Relaxed surfaces of TiO2 (C2/m)

Miller indices refer to the conventional cell with roughly a = 15.0 Å, b = 3.7 Å, c = 10.3 Å, beta = 133.2°. A slab's termination, or an adsorbate's site, needn't be the most stable one. Unless it was free, the lattice is the bulk crystal's, which may come from another functional.

A (110) slab (36 O and 18 Ti atoms), relaxed in r2SCAN:
54
Lattice="7.598 0 0 -0.7619 7.8745 0 0 0 24.3523" pbc="T T F"
O 0.652 5.063 7.303
O 3.459 7.654 7.56
O 7.018 2.406 7.744
O 3.338 4.781 7.957
Ti 1.813 3.903 8.099
O 6.176 7.229 8.108
O 2.037 1.975 8.207
Ti 4.412 6.281 8.364
Ti 0.327 1.001 8.472
Ti -0.127 5.904 8.736
O 5.843 4.834 8.797
O 0.975 7.466 8.843
Ti 3.382 0.613 8.935
O 4.551 2.107 9.153
Ti 6.045 3 9.245
O 0.983 4.381 9.663
O 3.765 6.902 9.882
O 7.296 1.558 10.037
O -0.395 6.15 10.796
O 3.097 0.693 10.992
O 6.222 3.459 11.221
Ti 0.771 4.736 11.593
O 5.904 0.302 11.904
O 2.187 5.699 11.896
Ti 3.434 7.116 11.859
Ti 7.053 1.836 12.036
O 1.122 2.921 12.062
O 4.783 5.752 12.305
Ti 6.45 6.839 12.327
O 0.762 0.498 12.465
Ti 2.471 1.557 12.502
O 3.717 2.975 12.467
Ti 5.133 3.939 12.77
O -0.312 5.218 13.145
O 3.57 0.107 13.37
O 6.299 2.527 13.57
O 6.208 7.113 14.332
O 2.147 1.769 14.484
O 4.919 4.292 14.701
Ti -0.135 5.679 15.119
O 1.364 6.564 15.206
Ti 3.284 0.192 15.425
O 4.931 1.209 15.526
Ti 6.032 2.773 15.625
O 0.061 3.842 15.567
Ti 5.581 7.673 15.895
Ti 1.491 2.392 15.998
O 3.873 6.698 16.161
O 7.326 1.45 16.256
Ti 4.088 4.771 16.262
O 2.563 3.892 16.414
O 6.499 6.28 16.626
O 2.443 1.019 16.803
O 5.252 3.617 17.06

A (110) slab with H2O added as an adsorbate (2 H, 37 O and 18 Ti atoms), relaxed in r2SCAN with the first 18 atoms held:
57
Lattice="7.598 0 0 -0.7619 7.8745 0 0 0 24.3523" pbc="T T F"
O 0.644 5.078 6.046
O 3.454 7.643 6.301
O 7.077 2.437 6.496
O 3.313 4.776 6.72
Ti 1.787 3.895 6.841
O 6.173 7.235 6.852
O 2.059 1.969 6.96
Ti 4.405 6.273 7.111
Ti 0.342 0.996 7.222
O 5.836 4.835 7.535
Ti -0.133 5.911 7.48
O 0.976 7.466 7.598
Ti 3.395 0.617 7.679
O 4.59 2.089 7.879
Ti 6.068 3.007 7.989
O 0.955 4.368 8.403
O 3.765 6.901 8.626
O 7.304 1.552 8.783
O -0.404 6.153 9.569
O 3.119 0.708 9.735
O 6.246 3.465 9.957
Ti 0.754 4.74 10.331
O 2.185 5.69 10.613
Ti 3.437 7.101 10.604
O 5.913 0.294 10.668
Ti 7.086 1.817 10.761
O 1.152 2.913 10.78
O 4.78 5.746 11.073
Ti 6.449 6.843 11.138
O 0.776 0.494 11.223
Ti 2.489 1.571 11.243
O 3.761 2.962 11.246
Ti 5.178 3.942 11.514
O -0.32 5.191 11.903
O 3.539 0.056 12.11
O 6.352 2.524 12.29
O 6.21 7.101 13.138
O 2.184 1.78 13.222
O 5.047 4.292 13.461
Ti -0.191 5.631 13.873
O 1.257 6.604 14.025
Ti 3.305 0.128 14.143
O 5.004 1.136 14.15
Ti 6.133 2.68 14.3
O 0.15 3.802 14.305
Ti 1.593 2.41 14.745
Ti 5.549 7.648 14.76
O 3.815 6.658 14.88
O 7.413 1.404 14.971
Ti 4.28 4.74 15.045
O 2.718 3.886 15.143
O 6.295 6.047 15.368
O 2.576 1.035 15.554
O 5.341 3.417 15.797
O 5.615 0.468 16.839
H 4.669 0.275 16.904
H 5.659 1.436 16.872

A (110) slab with H2O added as an adsorbate (2 H, 37 O and 18 Ti atoms), relaxed in r2SCAN with the first 18 atoms held:
57
Lattice="7.598 0 0 -0.7619 7.8745 0 0 0 24.3523" pbc="T T F"
O 0.644 5.078 6.046
O 3.454 7.643 6.301
O 7.077 2.437 6.496
O 3.313 4.776 6.72
Ti 1.787 3.895 6.841
O 6.173 7.235 6.852
O 2.059 1.969 6.96
Ti 4.405 6.273 7.111
Ti 0.342 0.996 7.222
O 5.836 4.835 7.535
Ti -0.133 5.911 7.48
O 0.976 7.466 7.598
Ti 3.395 0.617 7.679
O 4.59 2.089 7.879
Ti 6.068 3.007 7.989
O 0.955 4.368 8.403
O 3.765 6.901 8.626
O 7.304 1.552 8.783
O -0.408 6.144 9.529
O 3.115 0.705 9.759
O 6.241 3.46 9.981
Ti 0.753 4.734 10.338
O 5.882 0.307 10.648
O 2.179 5.693 10.588
Ti 3.426 7.104 10.565
Ti 7.038 1.821 10.789
O 1.137 2.919 10.815
O 4.777 5.742 11.01
Ti 6.441 6.838 11.059
O 0.748 0.486 11.176
Ti 2.453 1.598 11.281
O 3.756 2.941 11.315
Ti 5.165 3.963 11.556
O -0.307 5.247 11.891
O 3.556 0.015 12.134
O 6.319 2.506 12.339
O 6.13 7.14 13.061
O 2.074 1.596 13.226
O 5.183 4.451 13.446
O 2.544 4.046 13.714
Ti -0.305 5.705 13.904
Ti 3.2 0.15 14.006
O 1.184 6.644 14.071
O 4.804 1.213 14.29
Ti 5.954 2.77 14.378
O 0.025 3.892 14.451
Ti 1.543 2.761 14.61
Ti 5.485 7.73 14.607
Ti 3.799 4.728 14.795
O 3.762 6.633 14.767
O 7.25 1.465 14.961
O 6.422 6.381 15.404
O 2.359 1.113 15.612
O 4.993 3.566 15.685
H 1.637 0.574 15.966
O 2.442 3.768 16.086
H 2.908 3.204 16.716

A (110) slab with H2O added as an adsorbate (2 H, 37 O and 18 Ti atoms), relaxed in r2SCAN with the first 18 atoms held:
57
Lattice="7.598 0 0 -0.7619 7.8745 0 0 0 24.3523" pbc="T T F"
O 0.644 5.078 6.046
O 3.454 7.643 6.301
O 7.077 2.437 6.496
O 3.313 4.776 6.72
Ti 1.787 3.895 6.841
O 6.173 7.235 6.852
O 2.059 1.969 6.96
Ti 4.405 6.273 7.111
Ti 0.342 0.996 7.222
O 5.836 4.835 7.535
Ti -0.133 5.911 7.48
O 0.976 7.466 7.598
Ti 3.395 0.617 7.679
O 4.59 2.089 7.879
Ti 6.068 3.007 7.989
O 0.955 4.368 8.403
O 3.765 6.901 8.626
O 7.304 1.552 8.783
O -0.405 6.142 9.539
O 3.123 0.717 9.738
O 6.228 3.459 9.975
Ti 0.758 4.725 10.332
O 2.176 5.694 10.615
Ti 3.434 7.099 10.603
O 5.904 0.297 10.653
Ti 7.062 1.832 10.774
O 1.144 2.916 10.786
O 4.776 5.748 11.066
Ti 6.45 6.842 11.069
O 0.77 0.493 11.197
Ti 2.484 1.569 11.246
O 3.75 2.973 11.299
Ti 5.169 3.951 11.574
O -0.325 5.195 11.891
O 3.542 0.072 12.112
O 6.338 2.517 12.315
O 6.208 7.099 13.06
O 2.129 1.764 13.22
O 5.053 4.334 13.521
Ti -0.197 5.618 13.875
O 1.262 6.564 13.983
Ti 3.272 0.128 14.145
O 4.935 1.183 14.212
Ti 6.056 2.73 14.362
O 0.104 3.823 14.359
Ti 5.536 7.676 14.581
Ti 1.519 2.362 14.747
O 3.825 6.681 14.779
O 7.349 1.396 14.98
Ti 4.145 4.757 15.134
O 2.637 3.867 15.169
O 6.372 6.226 15.39
O 2.476 0.999 15.544
O 5.283 3.437 15.824
H 5.368 5.856 16.942
O 4.486 5.496 17.176
H 4.687 4.688 17.667

A (110) slab with H2O added as an adsorbate (2 H, 37 O and 18 Ti atoms), relaxed in r2SCAN with the first 18 atoms held:
57
Lattice="7.598 0 0 -0.7619 7.8745 0 0 0 24.3523" pbc="T T F"
O 0.644 5.078 6.046
O 3.454 7.643 6.301
O 7.077 2.437 6.496
O 3.313 4.776 6.72
Ti 1.787 3.895 6.841
O 6.173 7.235 6.852
O 2.059 1.969 6.96
Ti 4.405 6.273 7.111
Ti 0.342 0.996 7.222
O 5.836 4.835 7.535
Ti -0.133 5.911 7.48
O 0.976 7.466 7.598
Ti 3.395 0.617 7.679
O 4.59 2.089 7.879
Ti 6.068 3.007 7.989
O 0.955 4.368 8.403
O 3.765 6.901 8.626
O 7.304 1.552 8.783
O -0.406 6.152 9.569
O 3.119 0.708 9.737
O 6.246 3.466 9.955
Ti 0.752 4.74 10.329
O 2.182 5.688 10.61
Ti 3.434 7.1 10.603
O 5.909 0.294 10.668
Ti 7.086 1.814 10.762
O 1.152 2.912 10.775
O 4.777 5.746 11.07
Ti 6.445 6.843 11.137
O 0.773 0.493 11.226
Ti 2.487 1.575 11.246
O 3.763 2.963 11.245
Ti 5.179 3.942 11.511
O -0.323 5.192 11.903
O 3.529 0.049 12.11
O 6.355 2.524 12.288
O 6.193 7.1 13.135
O 2.181 1.787 13.217
O 5.061 4.298 13.456
Ti -0.219 5.617 13.874
O 1.213 6.611 14.036
Ti 3.285 0.111 14.138
O 4.996 1.136 14.143
Ti 6.139 2.667 14.304
O 0.155 3.803 14.312
Ti 1.606 2.423 14.744
Ti 5.524 7.655 14.747
O 3.787 6.66 14.86
O 7.408 1.391 14.976
Ti 4.303 4.747 15.042
O 2.735 3.884 15.139
O 6.234 6.021 15.356
O 2.576 1.034 15.55
O 5.349 3.41 15.791
H 4.624 0.365 16.846
O 5.588 0.454 16.827
H 5.73 1.411 16.894

A (110) slab with NH3 added as an adsorbate (3 H, 1 N, 36 O and 18 Ti atoms), relaxed in r2SCAN with the first 18 atoms held:
58
Lattice="7.598 0 0 -0.7619 7.8745 0 0 0 24.3523" pbc="T T F"
O 0.644 5.078 6.046
O 3.454 7.643 6.301
O 7.077 2.437 6.496
O 3.313 4.776 6.72
Ti 1.787 3.895 6.841
O 6.173 7.235 6.852
O 2.059 1.969 6.96
Ti 4.405 6.273 7.111
Ti 0.342 0.996 7.222
O 5.836 4.835 7.535
Ti -0.133 5.911 7.48
O 0.976 7.466 7.598
Ti 3.395 0.617 7.679
O 4.59 2.089 7.879
Ti 6.068 3.007 7.989
O 0.955 4.368 8.403
O 3.765 6.901 8.626
O 7.304 1.552 8.783
O -0.406 6.153 9.566
O 3.115 0.705 9.735
O 6.247 3.467 9.954
Ti 0.749 4.744 10.33
O 2.178 5.695 10.617
Ti 3.432 7.104 10.604
O 5.906 0.297 10.664
Ti 7.081 1.819 10.766
O 1.145 2.916 10.78
O 4.775 5.748 11.062
Ti 6.441 6.846 11.134
O 0.772 0.497 11.223
Ti 2.482 1.576 11.24
O 3.754 2.968 11.221
Ti 5.17 3.941 11.501
O -0.327 5.194 11.901
O 3.536 0.062 12.116
O 6.339 2.52 12.292
O 6.193 7.105 13.123
O 2.187 1.801 13.21
O 5.032 4.293 13.44
Ti -0.227 5.643 13.868
O 1.212 6.629 14.041
Ti 3.268 0.133 14.144
O 4.982 1.155 14.194
Ti 6.123 2.696 14.317
O 0.138 3.822 14.307
Ti 1.585 2.44 14.727
Ti 5.509 7.676 14.744
O 3.779 6.671 14.845
O 7.406 1.415 14.954
Ti 4.27 4.764 15.014
O 2.703 3.906 15.144
O 6.238 6.038 15.353
O 2.542 1.055 15.552
O 5.331 3.46 15.788
N 5.722 0.343 16.91
H 4.769 0.699 16.898
H 6.315 1.087 17.261
H 5.004 7.44 17.558

A (110) slab with NH3 added as an adsorbate (3 H, 1 N, 36 O and 18 Ti atoms), relaxed in r2SCAN with the first 18 atoms held:
58
Lattice="7.598 0 0 -0.7619 7.8745 0 0 0 24.3523" pbc="T T F"
O 0.644 5.078 6.046
O 3.454 7.643 6.301
O 7.077 2.437 6.496
O 3.313 4.776 6.72
Ti 1.787 3.895 6.841
O 6.173 7.235 6.852
O 2.059 1.969 6.96
Ti 4.405 6.273 7.111
Ti 0.342 0.996 7.222
O 5.836 4.835 7.535
Ti -0.133 5.911 7.48
O 0.976 7.466 7.598
Ti 3.395 0.617 7.679
O 4.59 2.089 7.879
Ti 6.068 3.007 7.989
O 0.955 4.368 8.403
O 3.765 6.901 8.626
O 7.304 1.552 8.783
O -0.407 6.141 9.536
O 3.124 0.72 9.737
O 6.229 3.457 9.979
Ti 0.754 4.726 10.332
O 2.171 5.696 10.614
Ti 3.434 7.097 10.603
O 5.901 0.297 10.65
Ti 7.06 1.831 10.778
O 1.144 2.917 10.787
O 4.772 5.746 11.064
Ti 6.448 6.843 11.067
O 0.769 0.49 11.191
Ti 2.484 1.571 11.243
O 3.751 2.971 11.32
Ti 5.174 3.952 11.583
O -0.331 5.196 11.89
O 3.538 0.07 12.113
O 6.341 2.51 12.323
O 6.194 7.108 13.053
O 2.107 1.744 13.218
O 5.08 4.345 13.518
Ti -0.227 5.617 13.879
O 1.23 6.577 14.006
Ti 3.249 0.135 14.135
O 4.916 1.2 14.229
Ti 6.038 2.739 14.377
O 0.095 3.821 14.37
Ti 5.521 7.676 14.578
Ti 1.501 2.362 14.739
O 3.797 6.695 14.778
O 7.332 1.396 14.996
O 2.632 3.862 15.135
Ti 4.137 4.767 15.139
O 6.33 6.216 15.375
O 2.461 1.006 15.554
O 5.28 3.476 15.843
N 4.014 5.418 17.255
H 3.296 6.111 17.436
H 4.921 5.81 17.487
H 3.86 4.606 17.84

A (110) slab with NH3 added as an adsorbate (3 H, 1 N, 36 O and 18 Ti atoms), relaxed in r2SCAN with the first 18 atoms held:
58
Lattice="7.598 0 0 -0.7619 7.8745 0 0 0 24.3523" pbc="T T F"
O 0.644 5.078 6.046
O 3.454 7.643 6.301
O 7.077 2.437 6.496
O 3.313 4.776 6.72
Ti 1.787 3.895 6.841
O 6.173 7.235 6.852
O 2.059 1.969 6.96
Ti 4.405 6.273 7.111
Ti 0.342 0.996 7.222
O 5.836 4.835 7.535
Ti -0.133 5.911 7.48
O 0.976 7.466 7.598
Ti 3.395 0.617 7.679
O 4.59 2.089 7.879
Ti 6.068 3.007 7.989
O 0.955 4.368 8.403
O 3.765 6.901 8.626
O 7.304 1.552 8.783
O -0.397 6.149 9.535
O 3.116 0.713 9.769
O 6.229 3.457 9.96
Ti 0.777 4.731 10.329
O 5.898 0.303 10.649
O 2.189 5.691 10.615
Ti 3.416 7.14 10.607
Ti 7.076 1.827 10.774
O 1.136 2.92 10.814
O 4.78 5.745 11.034
Ti 6.434 6.835 11.059
O 0.764 0.494 11.215
Ti 2.467 1.563 11.323
O 3.732 2.971 11.288
Ti 5.156 3.947 11.504
O -0.314 5.213 11.879
O 3.534 0.056 12.138
O 6.325 2.518 12.304
O 6.167 7.107 13.051
O 2.147 1.757 13.292
O 5.082 4.351 13.445
Ti -0.218 5.621 13.839
O 1.194 6.622 14.047
Ti 3.204 0.191 14.198
O 4.919 1.196 14.208
Ti 6.093 2.682 14.326
O 0.14 3.821 14.303
Ti 5.505 7.672 14.59
Ti 1.587 2.522 14.87
O 3.791 6.716 14.887
O 7.312 1.37 14.974
Ti 4.335 4.836 15.018
O 2.768 3.941 15.098
O 6.236 6.098 15.323
O 2.502 1.054 15.619
O 5.379 3.524 15.806
N 0.831 2.951 16.974
H -0.148 3.229 16.951
H 1.363 3.692 17.415
H 0.917 2.113 17.536

A (110) slab with NH3 added as an adsorbate (3 H, 1 N, 36 O and 18 Ti atoms), relaxed in r2SCAN with the first 18 atoms held:
58
Lattice="7.598 0 0 -0.7619 7.8745 0 0 0 24.3523" pbc="T T F"
O 0.644 5.078 6.046
O 3.454 7.643 6.301
O 7.077 2.437 6.496
O 3.313 4.776 6.72
Ti 1.787 3.895 6.841
O 6.173 7.235 6.852
O 2.059 1.969 6.96
Ti 4.405 6.273 7.111
Ti 0.342 0.996 7.222
O 5.836 4.835 7.535
Ti -0.133 5.911 7.48
O 0.976 7.466 7.598
Ti 3.395 0.617 7.679
O 4.59 2.089 7.879
Ti 6.068 3.007 7.989
O 0.955 4.368 8.403
O 3.765 6.901 8.626
O 7.304 1.552 8.783
O -0.406 6.141 9.535
O 3.124 0.719 9.737
O 6.23 3.458 9.978
Ti 0.755 4.726 10.332
O 5.903 0.297 10.649
O 2.173 5.696 10.615
Ti 3.435 7.096 10.602
Ti 7.061 1.832 10.777
O 1.145 2.917 10.787
O 4.774 5.747 11.065
Ti 6.45 6.844 11.065
O 0.77 0.491 11.192
Ti 2.486 1.571 11.242
O 3.751 2.971 11.311
Ti 5.173 3.951 11.581
O -0.327 5.197 11.889
O 3.542 0.073 12.113
O 6.34 2.511 12.32
O 6.199 7.107 13.052
O 2.117 1.751 13.22
O 5.075 4.341 13.519
Ti -0.216 5.619 13.876
O 1.244 6.572 13.995
Ti 3.258 0.135 14.134
O 4.922 1.198 14.23
Ti 6.043 2.742 14.374
O 0.1 3.822 14.366
Ti 5.528 7.675 14.577
Ti 1.504 2.36 14.742
O 3.808 6.694 14.78
O 7.338 1.397 14.993
Ti 4.137 4.763 15.142
O 2.632 3.861 15.153
O 6.348 6.222 15.374
O 2.465 1 15.552
O 5.285 3.473 15.842
N 4.117 5.459 17.252
H 5.057 5.82 17.386
H 3.446 6.189 17.458
H 3.983 4.679 17.884

A (110) slab (36 O and 18 Ti atoms), relaxed in r2SCAN with the first 18 atoms held:
54
Lattice="7.598 0 0 -0.7619 7.8745 0 0 0 24.3523" pbc="T T F"
O 0.644 5.078 6.046
O 3.454 7.643 6.301
O 7.077 2.437 6.496
O 3.313 4.776 6.72
Ti 1.787 3.895 6.841
O 6.173 7.235 6.852
O 2.059 1.969 6.96
Ti 4.405 6.273 7.111
Ti 0.342 0.996 7.222
O 5.836 4.835 7.535
Ti -0.133 5.911 7.48
O 0.976 7.466 7.598
Ti 3.395 0.617 7.679
O 4.59 2.089 7.879
Ti 6.068 3.007 7.989
O 0.955 4.368 8.403
O 3.765 6.901 8.626
O 7.304 1.552 8.783
O -0.404 6.149 9.54
O 3.11 0.706 9.738
O 6.234 3.463 9.965
Ti 0.759 4.733 10.334
O 5.901 0.302 10.65
O 2.176 5.7 10.626
Ti 3.429 7.114 10.605
Ti 7.061 1.833 10.782
O 1.131 2.921 10.801
O 4.775 5.752 11.052
Ti 6.443 6.841 11.071
O 0.765 0.497 11.204
Ti 2.475 1.562 11.25
O 3.731 2.973 11.233
Ti 5.148 3.942 11.519
O -0.325 5.215 11.89
O 3.555 0.092 12.118
O 6.313 2.526 12.314
O 6.198 7.124 13.07
O 2.138 1.774 13.227
O 4.963 4.311 13.452
Ti -0.172 5.663 13.865
O 1.302 6.592 13.982
Ti 3.268 0.18 14.175
O 4.93 1.207 14.249
O 0.073 3.839 14.321
Ti 6.042 2.758 14.372
Ti 5.558 7.679 14.629
Ti 1.505 2.405 14.743
O 3.84 6.709 14.891
O 7.331 1.436 15.002
Ti 4.131 4.783 15.014
O 2.602 3.903 15.125
O 6.403 6.224 15.355
O 2.455 1.035 15.554
O 5.264 3.588 15.807
